Relaxed structures from a DFT study of these cases:
- an O vacancy with added NH near the interface of amorphous Al2O3 on amorphous InGaZn4O7
- an O vacancy near the interface of amorphous Al2O3 on amorphous InGaZn4O7

They can include metastable forms and reference structures, such as a clean host or a free molecule. Learned potentials proposed many of the starting structures, and made any amorphous part.

A periodic cell (Al52Ga11HIn11NO154Zn44), relaxed in r2SCAN:
274
Lattice="11 0 0 0 11 0 0 0 25.5228" pbc="T T T"
O 2.171 0.318 0.002
Al 3.615 1.351 0.043
Zn 3.556 4.38 0.056
Zn 0.548 1.333 0.194
O 5.505 3.883 0.176
O 8.556 7.755 0.184
Zn 2.274 6.936 0.33
Al 10.678 4.582 0.352
Zn 5.081 8.638 0.381
Ga 6.641 0.503 0.515
Zn 10.515 7.903 0.461
O 6.999 9.733 0.586
In 7.557 5.822 0.672
O 3.195 8.829 0.785
Zn 8.605 2.321 1.425
O 2.982 5.6 1.448
O 5.994 7.203 1.438
O 3.94 1.884 1.699
O 10.414 1.568 1.827
O 6.862 1.372 2.123
O 7.747 3.992 2.076
O 10.843 4.479 2.141
O 0.835 7.614 2.121
In 7.731 8.453 2.131
In 5.69 3.203 2.281
Zn 4.446 6.527 2.395
Zn 1.334 5.719 2.577
O 8.672 6.602 2.576
Zn 2.342 8.89 2.603
Zn 10.675 10.903 2.771
Ga 3.033 0.966 3.037
O 9.521 9.364 2.968
O 1.651 10.682 3.028
Zn 0.317 2.791 3.167
O 4.858 4.888 3.335
Zn 10.466 7.691 3.573
O 3.767 7.92 3.626
In 8.918 4.833 3.662
O 6.931 9.591 3.66
O 2.146 2.438 3.803
O 4.379 10.997 3.817
Zn 6.296 0.633 3.852
O 5.481 2.518 4.383
O 1.933 5.482 4.447
Zn 5.23 8.982 4.429
Ga 8.632 10.023 4.612
O 10.186 3.38 4.709
In 3.406 3.858 4.673
O 10.274 0.173 4.783
Zn 5.733 5.767 4.842
O 0.9 8.4 4.899
O 9.925 6.322 5.071
Zn 2.585 7.318 5.091
Zn 1.056 10.355 5.084
O 7.548 5.027 5.302
O 7.657 0.45 5.356
O 6.349 7.4 5.581
Zn 4.269 0.561 5.691
In 0.361 4.844 5.749
O 8.909 8.66 5.823
Zn 9.43 1.579 5.911
Ga 8.117 6.879 5.972
O 4.64 4.669 6.096
O 2.41 0.226 6.161
In 6.451 3.252 6.181
O 5.024 9.786 6.192
O 1.824 3.58 6.632
In 10.725 8.007 6.663
O 3.281 7.713 6.842
Zn 6.619 10.826 6.9
O 5.383 1.487 7.022
Zn 1.528 1.646 7.025
O 8.207 2.479 7.14
Zn 5.371 8.176 7.22
O 0.558 6.179 7.428
Zn 2.86 9.611 7.383
O 10.712 1.454 7.58
O 0.864 9.375 7.655
O 8.687 6.941 7.812
Zn 4.694 5.152 7.966
O 6.265 4.077 8.208
Zn 2.282 6.83 8.214
O 6.676 9.63 8.409
Zn 9.747 2.854 8.539
Ga 1.999 3.847 8.489
Zn 4.276 1.226 8.588
O 5.597 6.806 8.563
Zn 0.059 10.818 8.625
Zn 7.035 2.397 8.798
O 2.586 2.131 8.86
Zn 7.308 5.636 8.904
Zn 10.248 5.716 8.936
O 3.836 10.348 8.918
O 3.116 5.149 9.096
O 8.83 4.447 9.333
In 8.162 8.547 9.314
O 0.431 3.977 9.408
O 9.541 10.092 9.666
O 5.746 1.408 9.941
O 2.654 7.695 9.897
O 8.595 2.015 10.063
Zn 4.762 7.407 10.15
Zn 5.686 10.297 10.096
O 10.678 7.079 10.232
O 1.134 0.032 10.266
O 7.643 6.929 10.537
In 2.814 9.735 10.691
Ga 8.613 0.345 10.805
In 2.148 1.759 10.957
Ga 8.484 3.65 11.116
Ga 1.287 7.245 11.063
Zn 3.492 5.042 11.244
O 7.315 10.14 11.21
O 6.662 3.972 11.271
O 4.735 8.973 11.273
Ga 5.493 2.51 11.409
Zn 0.455 4.424 11.36
Zn 10.793 9.96 11.399
O 3.766 3.175 11.471
Zn 9.273 6.956 11.672
O 3.453 0.387 11.83
O 9.659 4.941 11.831
O 4.864 6.258 11.783
Zn 6.717 5.863 11.991
O 1.263 8.823 11.995
O 1.777 5.747 12.064
O 9.789 0.409 12.203
O 0.756 2.698 12.172
O 9.488 8.649 12.608
O 8.496 2.631 12.839
O 5.777 1.492 13.01
Zn 4.744 7.885 12.956
Zn 7.789 9.543 13.011
Ga 10.224 1.993 13.134
Al 4.202 0.577 13.387
O 7.978 6.233 13.547
Zn 0.084 8.578 13.678
H 6.704 4.72 13.794
Zn 9.621 5.252 13.79
O 3.027 7.541 13.872
Zn 4.386 3.422 14.011
Ga 7.142 2.421 14.097
Al 2.027 6.076 14.055
O 6.346 8.31 14.078
Zn 1.657 2.663 14.157
O 2.721 4.436 14.243
O 0.231 6.664 14.207
O 3.356 1.769 14.267
O 4.249 10.008 14.308
O 0.287 1.239 14.384
O 10.492 3.712 14.397
N 6.197 4.043 14.351
O 7.252 10.592 14.59
O 1.268 9.631 14.816
Al 7.558 7.277 14.947
Al 2.891 8.938 14.932
Al 5.802 9.759 15.237
Al 0.389 10.997 15.544
O 7.848 1.865 15.756
O 9.033 7.83 15.807
O 9.74 10.415 15.941
Al 8.149 0.163 15.966
O 4.343 5.716 16.036
O 1.818 6.016 15.99
Al 0.181 6.708 16.038
Al 10.762 3.773 16.108
Al 5.886 4.761 16.095
O 4.571 3.277 16.223
Al 2.982 4.428 16.165
O 6.848 6.356 16.249
O 1.498 3.253 16.258
O 5.343 0.164 16.533
O 10.094 5.42 16.577
O 3.19 8.443 16.585
O 6.33 8.88 16.69
O 7.389 4.139 17.039
O 0.33 8.191 17.049
Al 9.726 8.956 16.954
O 0.92 0.532 17.05
Al 4.833 1.78 17.095
O 9.867 2.865 17.253
Al 3.507 6.492 17.428
Al 1.617 1.998 17.535
Al 7.969 2.513 17.515
Al 8.539 5.368 17.545
O 7.745 10.977 17.712
Al 6.423 7.449 17.799
Al 1.92 8.663 17.811
O 3.283 1.522 17.939
O 3.043 4.741 17.951
Al 6.075 10.232 17.96
O 6.171 2.288 18.208
O 5.023 6.556 18.455
O 7.786 6.602 18.584
O 2.415 7.217 18.629
O 9.49 9.416 18.664
O 2.192 10.034 18.843
O 1.096 2.929 18.94
O 8.787 1.886 19.088
Al 10.195 3.069 19.104
O 9.184 4.579 19.104
O 6.003 8.816 19.083
Al 8.938 0.125 19.234
Al 3.315 0.332 19.249
O 5.072 0.104 19.316
Al 2.501 4.179 19.501
Al 5.746 3.083 19.706
O 3.945 3.099 20.109
O 6.453 4.677 20.06
O 1.126 5.299 20.075
Al 5.191 5.918 20.092
Al 9.998 8.492 20.069
Al 8.186 5.616 20.158
O 0.723 8.403 20.173
O 10.671 0.246 20.271
Al 2.014 6.964 20.336
Al 1.173 10.138 20.43
O 9.346 6.979 20.483
O 3.565 5.574 20.647
Al 5.046 8.635 20.568
O 7.754 10.8 20.558
Al 6.097 0.327 20.832
O 2.446 0.412 20.798
O 10.518 3.029 20.95
O 3.313 8.335 20.983
O 5.912 2.049 21.139
O 5.852 7.148 21.202
Al 0.549 4.37 21.426
O 9.508 9.181 21.65
Al 10.736 1.428 21.673
O 5.305 9.979 21.665
Al 4.28 2.619 21.845
O 8.353 5.545 22.037
O 2.164 3.773 22.051
O 1.826 6.641 22.148
Al 9.019 7.295 22.2
Al 8.397 10.483 22.233
O 0.946 10.065 22.377
O 9.228 1.126 22.532
Al 3.274 5.332 22.513
Al 2.349 0.316 22.587
O 3.963 1.145 22.778
O 4.709 4.075 22.819
Al 2.97 8.07 22.751
O 1.062 1.612 22.943
O 6.838 0.313 23.023
O 10.772 4.819 22.973
O 7.625 7.933 23.021
Al 5.967 7.215 23.093
O 4.202 6.825 23.174
O 10.424 7.493 23.291
O 7.542 3.373 23.411
Al 8.942 4.58 23.351
Al 10.609 9.308 23.387
Al 5.073 10.566 23.39
O 3.256 9.847 23.498
Al 7.897 1.655 23.563
Al 0.805 6.358 23.662
Al 1.635 3.263 23.773
O 8.962 9.946 23.904
Al 6.029 4.213 24.01
O 2.274 5.094 24.103
O 5.748 8.865 24.103
O 6.525 5.876 24.225
O 1.928 7.871 24.228
Al 7.696 8.89 24.564
O 3.013 2.735 24.756
Al 2.113 9.569 25.016
O 5.042 0.411 25.096
O 0.388 3.162 25.11
O 9.066 4.733 25.136
O 0.29 9.54 25.105
O 8.021 1.476 25.29
O 0.343 6.151 25.44

A periodic cell (Al52Ga11HIn11NO154Zn44, charge +1, net moment 1 μB), relaxed in r2SCAN:
274
Lattice="11 0 0 0 11 0 0 0 25.5228" pbc="T T T"
O 2.186 0.325 0.004
Zn 3.58 4.397 0.048
Al 3.629 1.355 0.053
Zn 0.559 1.33 0.192
O 5.53 3.897 0.169
O 8.568 7.75 0.174
Al 10.69 4.578 0.358
Zn 2.257 6.968 0.377
Zn 10.524 7.902 0.431
Zn 5.1 8.637 0.385
Ga 6.649 0.499 0.521
O 7.009 9.729 0.585
In 7.565 5.812 0.661
O 3.219 8.844 0.791
Zn 8.62 2.306 1.419
O 2.999 5.601 1.44
O 6.019 7.196 1.435
O 3.966 1.871 1.711
O 10.427 1.558 1.823
O 6.88 1.363 2.128
O 7.766 3.986 2.059
O 10.858 4.469 2.149
O 0.886 7.6 2.088
In 7.754 8.447 2.122
In 5.712 3.195 2.27
Zn 4.467 6.518 2.383
Zn 1.364 5.694 2.579
O 8.709 6.599 2.572
Zn 2.377 8.891 2.619
Zn 10.7 10.889 2.76
O 9.549 9.35 2.955
O 1.674 10.677 3.03
Ga 3.062 0.953 3.052
Zn 0.336 2.766 3.165
O 4.865 4.869 3.315
Zn 10.486 7.663 3.506
In 8.95 4.809 3.635
O 3.804 7.909 3.624
O 6.966 9.594 3.646
O 2.16 2.416 3.816
O 4.398 10.981 3.846
Zn 6.31 0.632 3.866
O 5.501 2.518 4.376
O 1.958 5.458 4.446
Zn 5.289 8.947 4.425
Ga 8.657 10.013 4.603
O 10.199 3.355 4.706
In 3.435 3.831 4.664
O 10.292 0.163 4.772
Zn 5.75 5.729 4.813
O 0.936 8.386 4.839
O 9.963 6.311 5.041
Zn 2.611 7.293 5.065
Zn 1.065 10.341 5.076
O 7.575 5.005 5.274
O 7.685 0.442 5.356
O 6.354 7.368 5.537
Zn 4.281 0.463 5.734
In 0.384 4.811 5.737
O 8.911 8.646 5.825
Zn 9.431 1.573 5.894
Ga 8.129 6.853 5.896
O 4.651 4.661 6.094
O 2.413 0.181 6.194
In 6.45 3.234 6.174
O 5.132 9.74 6.203
O 1.833 3.554 6.638
In 10.766 7.942 6.566
O 3.246 7.726 6.833
Zn 6.676 10.799 6.919
O 5.397 1.451 7.029
Zn 1.517 1.627 7.004
O 8.201 2.465 7.141
Zn 5.288 8.103 7.18
O 0.585 6.147 7.418
Zn 2.748 9.578 7.45
O 10.7 1.461 7.576
O 0.758 9.382 7.608
O 8.726 6.855 7.725
Zn 4.683 5.108 7.978
O 6.248 4.027 8.216
Zn 2.331 6.795 8.232
Zn 9.704 2.858 8.52
Ga 1.979 3.823 8.493
O 5.605 6.769 8.506
O 6.823 9.729 8.51
Zn 4.233 1.166 8.553
Zn 0.013 10.829 8.615
Zn 6.985 2.313 8.762
Zn 7.301 5.618 8.823
O 2.567 2.107 8.86
Zn 10.254 5.697 8.897
O 3.855 10.284 8.903
O 3.11 5.114 9.109
In 8.363 8.492 9.083
O 8.792 4.468 9.334
O 0.399 3.975 9.399
O 9.513 10.108 9.741
O 5.668 1.399 9.929
O 2.441 7.69 9.891
O 8.569 2.024 10.058
Zn 5.745 10.287 10.108
O 10.468 7.077 10.246
O 1.176 10.973 10.203
Zn 5.506 7.34 10.337
O 7.526 7.107 10.411
In 2.86 9.615 10.661
Ga 8.598 0.371 10.849
In 2.117 1.711 10.936
Ga 1.104 7.25 11.042
Ga 8.401 3.649 11.064
Zn 3.451 5.107 11.188
O 6.597 3.899 11.329
Zn 0.384 4.4 11.347
O 4.81 8.9 11.257
Ga 5.388 2.491 11.369
Zn 10.843 10.008 11.367
O 3.69 3.184 11.488
O 7.133 10.556 11.502
Zn 9.011 6.896 11.664
O 3.379 0.306 11.851
O 9.561 4.875 11.853
O 4.906 6.195 11.865
O 1.692 5.749 12.037
O 1.189 8.805 12.019
O 9.84 0.407 12.196
O 0.735 2.68 12.161
O 9.359 8.563 12.649
Zn 6.401 5.344 12.686
O 8.403 2.492 12.909
Zn 7.681 9.423 12.923
Zn 4.704 7.867 12.956
O 5.568 1.57 13.106
Ga 10.21 1.999 13.141
Al 4.034 0.518 13.429
O 7.938 6.192 13.626
Zn 10.998 8.594 13.65
Zn 9.644 5.284 13.785
Ga 7.236 1.556 13.949
O 2.997 7.526 13.857
Al 1.974 6.059 13.979
Zn 1.609 2.701 14.128
Zn 4.398 3.263 14.117
O 6.371 8.376 14.11
O 2.757 4.434 14.207
O 0.17 6.67 14.155
N 6.114 4.301 14.339
O 4.215 9.976 14.348
O 0.241 1.246 14.416
O 3.236 1.697 14.362
O 10.489 3.71 14.366
H 7.005 3.798 14.373
O 7.237 10.727 14.561
O 1.223 9.604 14.825
Al 7.581 7.318 14.984
Al 2.84 8.89 14.95
Al 5.775 9.786 15.268
Al 0.366 10.989 15.554
O 7.8 1.843 15.769
O 9.103 7.789 15.826
O 1.736 6.001 15.903
O 4.292 5.76 16.029
Al 0.116 6.741 15.992
O 9.705 10.394 15.972
Al 8.136 0.149 16.091
Al 10.749 3.777 16.085
Al 2.893 4.526 16.114
Al 5.867 4.899 16.139
O 1.487 3.271 16.233
O 4.654 3.307 16.156
O 6.768 6.478 16.264
O 5.363 0.185 16.536
O 10.095 5.415 16.565
O 3.195 8.421 16.601
O 6.477 8.979 16.694
O 7.404 4.213 16.989
Al 9.75 8.94 16.996
O 0.906 0.536 17.055
Al 4.864 1.812 17.093
O 0.347 8.181 17.07
O 9.844 2.886 17.237
Al 1.627 2.005 17.5
Al 7.967 2.569 17.505
Al 3.558 6.515 17.469
Al 8.598 5.367 17.583
O 7.736 0.024 17.801
Al 6.458 7.497 17.818
Al 1.927 8.659 17.846
O 3.304 1.549 17.904
O 3.047 4.748 17.912
Al 6.083 10.283 18.01
O 6.181 2.36 18.195
O 5.079 6.534 18.449
O 7.827 6.628 18.574
O 2.45 7.213 18.649
O 9.485 9.43 18.681
O 2.235 10.055 18.838
O 1.107 2.937 18.906
O 8.793 1.92 19.095
Al 10.215 3.071 19.107
O 9.206 4.587 19.12
O 5.941 8.831 19.06
Al 3.334 0.377 19.25
O 5.098 0.166 19.333
Al 8.957 0.158 19.277
Al 2.51 4.182 19.473
Al 5.762 3.104 19.725
O 3.953 3.114 20.084
O 6.485 4.696 20.067
O 1.152 5.293 20.075
Al 5.218 5.93 20.108
O 0.744 8.42 20.138
Al 10.016 8.508 20.08
Al 8.209 5.63 20.178
O 10.678 0.259 20.268
Al 2.034 6.964 20.352
Al 1.195 10.155 20.424
O 9.365 6.994 20.491
O 3.587 5.588 20.642
Al 5.032 8.652 20.582
O 7.759 10.805 20.575
O 2.45 0.447 20.791
Al 6.114 0.361 20.895
O 10.556 3.026 20.944
O 3.308 8.346 20.992
O 5.91 2.086 21.156
O 5.87 7.177 21.194
Al 0.588 4.361 21.433
Al 10.754 1.431 21.685
O 9.537 9.195 21.659
O 5.295 9.993 21.666
Al 4.246 2.647 21.845
O 2.211 3.753 22.05
O 8.381 5.553 22.044
O 1.838 6.642 22.151
Al 9.042 7.3 22.212
Al 8.411 10.483 22.243
O 0.961 10.076 22.361
O 9.24 1.131 22.531
Al 3.298 5.342 22.518
Al 2.36 0.327 22.587
O 3.97 1.156 22.771
O 4.726 4.095 22.811
Al 2.979 8.078 22.765
O 6.838 0.329 22.994
O 1.074 1.618 22.953
O 10.801 4.81 22.971
O 7.641 7.951 23.012
Al 5.983 7.23 23.094
O 4.219 6.837 23.165
O 10.447 7.499 23.297
O 7.561 3.382 23.401
Al 8.969 4.576 23.351
Al 10.627 9.319 23.385
Al 5.072 10.57 23.398
O 3.262 9.855 23.5
Al 7.903 1.663 23.559
Al 0.828 6.355 23.672
Al 1.657 3.267 23.786
O 8.973 9.954 23.91
Al 6.049 4.222 23.999
O 2.289 5.093 24.095
O 5.759 8.874 24.1
O 6.542 5.887 24.212
O 1.945 7.87 24.24
Al 7.709 8.893 24.566
O 3.039 2.741 24.763
Al 2.131 9.577 25.026
O 5.055 0.416 25.093
O 0.408 3.163 25.117
O 9.083 4.73 25.134
O 0.306 9.55 25.099
O 8.02 1.474 25.283
O 0.351 6.144 25.439

A periodic cell (Al52Ga11HIn11NO154Zn44, charge +1, net moment 1 μB), relaxed in r2SCAN:
274
Lattice="11 0 0 0 11 0 0 0 25.5228" pbc="T T T"
O 2.189 0.323 0.006
Al 3.631 1.355 0.046
Zn 3.572 4.389 0.052
Zn 0.558 1.327 0.183
O 5.521 3.889 0.177
O 8.569 7.756 0.185
Al 10.687 4.579 0.358
Zn 2.274 6.952 0.359
Zn 10.527 7.903 0.432
Zn 5.098 8.642 0.39
Ga 6.655 0.504 0.516
O 7.012 9.733 0.593
In 7.567 5.823 0.667
O 3.217 8.837 0.795
Zn 8.623 2.317 1.415
O 2.998 5.597 1.448
O 6.019 7.204 1.448
O 3.961 1.877 1.706
O 10.426 1.559 1.823
O 6.884 1.369 2.124
O 7.76 3.992 2.063
O 0.874 7.604 2.095
In 7.752 8.457 2.129
O 10.85 4.472 2.152
In 5.708 3.195 2.27
Zn 4.468 6.513 2.385
Zn 1.354 5.704 2.573
O 8.703 6.609 2.585
Zn 2.368 8.884 2.616
Zn 10.698 10.894 2.761
Ga 3.051 0.951 3.034
O 9.545 9.358 2.972
O 1.667 10.672 3.032
Zn 0.326 2.771 3.164
O 4.868 4.869 3.329
Zn 10.478 7.662 3.509
In 8.937 4.814 3.639
O 3.8 7.904 3.625
O 6.964 9.601 3.667
Zn 6.315 0.621 3.846
O 2.153 2.415 3.807
O 4.396 10.976 3.817
O 5.501 2.497 4.375
O 1.949 5.468 4.444
Zn 5.274 8.947 4.42
Ga 8.665 10.017 4.616
O 10.186 3.358 4.71
In 3.416 3.84 4.651
O 10.293 0.171 4.784
Zn 5.734 5.746 4.836
O 0.938 8.381 4.843
O 9.946 6.317 5.047
Zn 2.617 7.297 5.077
Zn 1.066 10.337 5.084
O 7.559 5.009 5.278
O 7.691 0.454 5.365
O 6.351 7.383 5.566
Zn 4.286 0.515 5.687
In 0.37 4.826 5.732
O 8.909 8.654 5.843
Zn 9.43 1.58 5.908
Ga 8.127 6.855 5.912
O 4.641 4.642 6.088
O 2.429 0.205 6.168
In 6.449 3.229 6.164
O 5.085 9.762 6.183
O 1.817 3.558 6.617
In 10.765 7.96 6.574
O 3.283 7.731 6.838
Zn 6.651 10.807 6.899
O 5.389 1.452 7.02
Zn 1.504 1.631 6.973
O 8.194 2.471 7.157
Zn 5.354 8.169 7.231
O 0.579 6.165 7.41
Zn 2.787 9.592 7.409
O 10.695 1.478 7.573
O 0.788 9.423 7.559
O 8.715 6.847 7.738
Zn 4.67 5.104 7.961
O 6.25 4.037 8.197
Zn 2.325 6.815 8.219
O 6.74 9.579 8.4
Zn 4.22 1.165 8.542
Ga 1.955 3.811 8.471
O 5.59 6.747 8.495
Zn 9.704 2.861 8.559
Zn 0.036 10.839 8.602
O 2.545 2.096 8.839
Zn 6.992 2.353 8.799
Zn 7.292 5.612 8.848
Zn 10.225 5.717 8.886
O 3.854 10.274 8.905
O 3.081 5.114 9.067
In 8.36 8.496 9.121
O 0.376 4 9.374
O 8.78 4.469 9.381
O 9.516 10.135 9.684
O 5.687 1.337 9.89
O 2.4 7.69 9.887
Zn 5.704 10.221 10.048
O 8.562 2.029 10.077
O 10.43 7.146 10.194
O 1.176 10.977 10.215
Zn 5.492 7.316 10.331
O 7.5 7.077 10.393
In 2.847 9.604 10.675
Ga 8.551 0.359 10.821
In 2.131 1.709 10.944
Ga 1.057 7.258 11.036
Ga 8.385 3.676 11.136
Zn 3.338 5.093 11.112
O 6.54 3.828 11.239
O 4.778 8.863 11.242
Zn 0.338 4.398 11.33
O 7.185 10.309 11.323
Ga 5.356 2.382 11.36
O 3.68 3.179 11.409
Zn 10.828 10.031 11.352
Zn 8.984 6.927 11.639
O 3.459 0.317 11.807
O 4.791 6.185 11.799
O 9.547 4.988 11.868
O 1.636 5.755 12.035
O 1.147 8.812 12.015
O 0.675 2.662 12.096
O 9.746 0.345 12.216
Zn 5.92 5.021 12.671
O 9.302 8.483 12.749
O 8.476 2.619 12.841
Zn 4.753 7.855 12.967
Zn 7.716 9.555 13.018
O 5.642 1.572 13.087
Ga 10.194 1.943 13.102
Al 4.118 0.534 13.402
Zn 10.979 8.611 13.673
Zn 9.855 5.347 13.78
O 8.069 6.118 13.944
O 3.028 7.533 13.857
Al 2.023 6.078 14.033
Ga 7.131 2.477 14.108
Zn 1.571 2.736 14.129
O 6.335 8.293 14.119
Zn 4.381 3.24 14.172
O 2.753 4.438 14.226
H 7.518 5.323 14.162
O 0.251 6.712 14.243
O 3.211 1.704 14.264
N 6.205 4.134 14.316
O 4.23 9.993 14.33
O 0.264 1.233 14.358
O 10.581 3.723 14.392
O 7.224 10.607 14.613
O 1.244 9.614 14.802
Al 2.865 8.915 14.935
Al 7.557 7.415 15.13
Al 5.782 9.773 15.271
Al 0.402 0.005 15.529
O 7.83 1.891 15.75
O 9.075 7.854 15.926
O 9.748 10.445 15.948
Al 8.151 0.185 15.967
O 4.342 5.707 16.045
O 1.817 6.012 15.985
Al 10.775 3.79 16.122
Al 5.907 4.813 16.098
Al 0.191 6.744 16.082
O 4.58 3.252 16.201
Al 2.943 4.468 16.159
O 1.509 3.264 16.268
O 6.81 6.404 16.328
O 5.337 0.154 16.564
O 10.118 5.433 16.599
O 3.211 8.434 16.586
O 6.413 8.894 16.698
O 0.955 0.53 17.032
O 7.42 4.169 17.001
Al 9.781 9.018 17.007
Al 4.853 1.772 17.14
O 0.373 8.227 17.083
O 9.874 2.867 17.25
Al 3.542 6.501 17.45
Al 1.632 2 17.537
Al 7.987 2.537 17.518
Al 8.563 5.39 17.572
O 7.764 0.02 17.721
Al 1.962 8.68 17.838
Al 6.437 7.471 17.859
O 3.299 1.541 17.959
O 3.067 4.736 17.952
Al 6.112 10.258 17.989
O 6.187 2.339 18.207
O 5.038 6.56 18.484
O 7.803 6.614 18.624
O 2.439 7.216 18.638
O 9.507 9.451 18.701
O 1.107 2.934 18.939
O 2.24 10.054 18.859
O 8.795 1.914 19.104
Al 10.213 3.08 19.117
O 9.197 4.586 19.111
O 5.991 8.835 19.089
O 5.113 0.15 19.332
Al 8.96 0.156 19.262
Al 3.349 0.358 19.278
Al 2.521 4.18 19.518
Al 5.77 3.093 19.732
O 3.965 3.101 20.116
O 6.475 4.686 20.078
O 1.145 5.304 20.075
Al 5.209 5.92 20.121
Al 10.022 8.504 20.089
Al 8.21 5.624 20.182
O 0.749 8.422 20.166
O 10.693 0.271 20.279
Al 2.029 6.971 20.348
Al 1.196 10.156 20.441
O 9.385 6.982 20.502
Al 5.048 8.642 20.586
O 7.771 10.807 20.568
O 3.578 5.574 20.656
O 2.464 0.433 20.815
Al 6.122 0.344 20.879
O 10.537 3.044 20.959
O 3.32 8.337 20.993
O 5.931 2.069 21.164
O 5.868 7.162 21.21
Al 0.568 4.384 21.435
Al 10.754 1.444 21.687
O 9.535 9.192 21.665
O 5.304 9.988 21.671
Al 4.286 2.628 21.86
O 2.182 3.774 22.053
O 8.37 5.556 22.05
O 1.835 6.645 22.155
Al 9.041 7.301 22.217
Al 8.418 10.488 22.243
O 0.964 10.074 22.381
O 9.242 1.135 22.535
Al 3.288 5.338 22.524
Al 2.362 0.325 22.604
O 3.978 1.151 22.792
O 4.721 4.086 22.825
Al 2.979 8.075 22.765
O 6.846 0.321 23.007
O 1.075 1.62 22.958
O 10.788 4.825 22.981
O 7.641 7.945 23.023
Al 5.981 7.225 23.102
O 4.215 6.832 23.178
O 10.441 7.503 23.311
O 7.556 3.383 23.41
Al 8.96 4.582 23.357
Al 10.627 9.321 23.394
Al 5.079 10.567 23.4
O 3.268 9.85 23.507
Al 7.904 1.664 23.558
Al 0.822 6.36 23.674
Al 1.649 3.269 23.782
O 8.975 9.956 23.915
Al 6.045 4.221 24.011
O 2.285 5.096 24.106
O 5.763 8.871 24.109
O 6.538 5.885 24.228
O 1.941 7.872 24.242
Al 7.711 8.896 24.568
O 3.029 2.74 24.762
Al 2.131 9.573 25.029
O 5.058 0.413 25.1
O 0.401 3.163 25.117
O 9.078 4.733 25.141
O 0.306 9.553 25.111
O 8.027 1.479 25.284
O 0.353 6.145 25.447
